Relaxed structures: Al0.1875Ga0.8125Sb/InAs0.9375Sb0.0625 on GaSb(001)

Each layer is strained to the substrate's lattice, and an alloy is one quasirandom cell.

A superlattice of the two layers (Al4As23Ga20In24Sb25), relaxed in r2SCAN:
96
Lattice="8.6394 0 0 0 8.6394 0 0 0 36.7526" pbc="T T T"
Ga 0 4.329 0.791
Ga 4.32 4.32 0.76
Al 0 8.629 0.755
Ga 4.32 8.638 0.768
Sb 2.17 4.324 2.301
Sb 6.469 4.324 2.301
Sb 2.165 8.635 2.297
Sb 6.474 8.635 2.297
Ga 2.17 2.158 3.821
Ga 6.469 2.158 3.821
Ga 2.172 6.481 3.828
Ga 6.467 6.481 3.828
Sb 0 2.159 5.342
Sb 0 6.48 5.346
Sb 4.32 2.16 5.366
Sb 4.32 6.479 5.373
Al 0 0.001 6.892
Ga 4.32 0.002 6.902
Al 0 4.319 6.89
Ga 4.32 4.318 6.898
Sb 2.166 0.001 8.439
Sb 6.473 0.001 8.439
Sb 2.169 4.319 8.433
Sb 6.471 4.319 8.434
Ga 2.169 2.164 9.97
Ga 6.47 2.164 9.97
Ga 2.169 6.476 9.969
Ga 6.47 6.476 9.969
Sb 0 2.169 11.492
Sb 4.32 2.16 11.509
Sb 0 6.472 11.489
Sb 4.32 6.48 11.509
Al 0 -0.001 13.032
Ga 4.32 0.001 13.04
Ga 0 4.321 13.032
Ga 4.32 4.319 13.038
Sb 2.159 4.322 14.566
Sb 6.48 4.322 14.566
Sb 2.167 8.638 14.574
Sb 6.473 8.638 14.574
Ga 2.162 2.163 16.1
Ga 6.477 2.163 16.1
Ga 2.171 6.477 16.108
Ga 6.468 6.477 16.108
Sb 0 2.16 17.618
Sb 4.32 2.163 17.619
Sb 0 6.48 17.612
Sb 4.32 6.476 17.632
In 4.32 0.002 19.377
In 0 4.323 19.371
In 4.32 4.318 19.383
In 0 8.636 19.37
As 2.159 4.324 20.897
As 6.481 4.324 20.897
As 2.16 8.636 20.895
As 6.479 8.636 20.895
In 2.168 2.16 22.412
In 6.471 2.16 22.412
In 2.161 6.48 22.428
In 6.478 6.48 22.428
As 0 2.16 23.905
As 4.32 2.16 23.945
As 0 6.48 23.948
As 4.32 6.48 23.953
In 0 0.023 25.441
In 0 4.297 25.44
In 4.32 0.002 25.475
In 4.32 4.318 25.475
As 2.143 0.023 26.977
As 6.497 0.023 26.977
As 2.143 4.297 26.977
As 6.497 4.297 26.977
In 2.156 2.16 28.541
In 6.483 2.16 28.541
In 2.071 6.48 28.454
In 6.568 6.48 28.454
As 0 2.16 30.068
As 4.32 2.159 30.07
As 0 6.48 30.07
Sb 4.32 6.48 30.072
In 0 0.005 31.598
In 0 4.315 31.597
In 4.32 0.09 31.689
In 4.32 4.229 31.687
As 2.135 0.019 33.164
As 6.504 0.019 33.164
As 2.136 4.3 33.161
As 6.503 4.3 33.161
In 2.135 2.162 34.7
In 6.504 2.162 34.7
In 2.159 6.477 34.661
In 6.48 6.477 34.661
As 4.32 2.159 36.202
As 0 6.474 36.206
As 4.32 6.48 36.195
As 0 2.164 36.256
